Relaxed structures: Cu(001) on CaMoO4(001) (scheelite structure)

The metal film is strained to fit the substrate, and the learned potential PET-MAD placed it. DFT then relaxed the substrate's upper half and the film's two nearest planes, with the rest of the film rigid.

The substrate's slab alone (8 Ca, 8 Mo and 32 O atoms), relaxed in r2SCAN+rVV10:
48
Lattice="5.202 5.202 0 -5.202 5.202 0 0 0 29.0862" pbc="T T F"
O -0.864 1.443 5.5
O 0.867 3.76 5.501
O -0.864 6.645 5.5
O 0.867 8.961 5.501
Mo 0.002 2.601 6.484
Ca -2.599 5.202 6.517
Ca 2.603 5.202 6.517
Mo 0.002 7.803 6.484
O 1.293 1.712 7.385
O -1.29 3.489 7.385
O 1.293 6.915 7.385
O -1.29 8.691 7.385
O -3.95 4.361 8.304
O 1.252 4.361 8.304
O -1.25 6.042 8.303
O 3.952 6.042 8.303
Ca -2.6 2.601 9.239
Ca 2.602 2.601 9.239
Mo -5.201 5.202 9.254
Mo 0.001 5.202 9.254
O 0.794 1.262 10.218
O -0.794 3.94 10.218
O 0.794 6.464 10.218
O -0.794 9.142 10.218
O -3.403 3.962 11.125
O 1.799 3.962 11.125
O -1.8 6.443 11.126
O 3.402 6.443 11.126
Ca 0.001 2.601 12.098
Mo -2.601 5.202 12.104
Mo 2.602 5.202 12.104
Ca 0.001 7.803 12.098
O -1.348 4.347 13.044
O 3.854 4.347 13.044
O -3.853 6.056 13.045
O 1.349 6.056 13.045
O -1.313 1.703 13.953
O 1.316 3.499 13.951
O -1.313 6.905 13.953
O 1.316 8.701 13.951
Ca 0.001 0 14.825
Ca 0.001 5.202 14.825
Mo -2.6 2.601 14.852
Mo 2.602 2.601 14.852
O -1.73 3.753 15.838
O 3.472 3.753 15.838
O -3.471 6.653 15.838
O 1.731 6.653 15.838

The strained film alone (36 Cu atoms), relaxed in r2SCAN+rVV10:
36
Lattice="5.202 5.202 0 -5.202 5.202 0 0 0 29.0862" pbc="T T F"
Cu 1.147 1.24 17.941
Cu -0.587 2.974 17.941
Cu 2.881 2.974 17.941
Cu -2.321 4.708 17.941
Cu 1.147 4.708 17.941
Cu 4.615 4.708 17.941
Cu -0.587 6.442 17.941
Cu 2.881 6.442 17.941
Cu 1.147 8.176 17.941
Cu -0.586 1.241 19.741
Cu -2.32 2.975 19.741
Cu 1.148 2.975 19.741
Cu -4.054 4.709 19.741
Cu -0.586 4.709 19.741
Cu 2.882 4.709 19.741
Cu -2.32 6.443 19.741
Cu 1.148 6.443 19.741
Cu -0.586 8.177 19.741
Cu 1.148 1.241 21.604
Cu -0.586 2.975 21.604
Cu 2.882 2.975 21.604
Cu -2.32 4.709 21.604
Cu 1.148 4.709 21.604
Cu 4.616 4.709 21.604
Cu -0.586 6.443 21.604
Cu 2.882 6.443 21.604
Cu 1.148 8.177 21.604
Cu -0.586 1.241 23.384
Cu -2.32 2.975 23.384
Cu 1.148 2.975 23.384
Cu -4.054 4.709 23.384
Cu -0.586 4.709 23.384
Cu 2.882 4.709 23.384
Cu -2.32 6.443 23.384
Cu 1.148 6.443 23.384
Cu -0.586 8.177 23.384
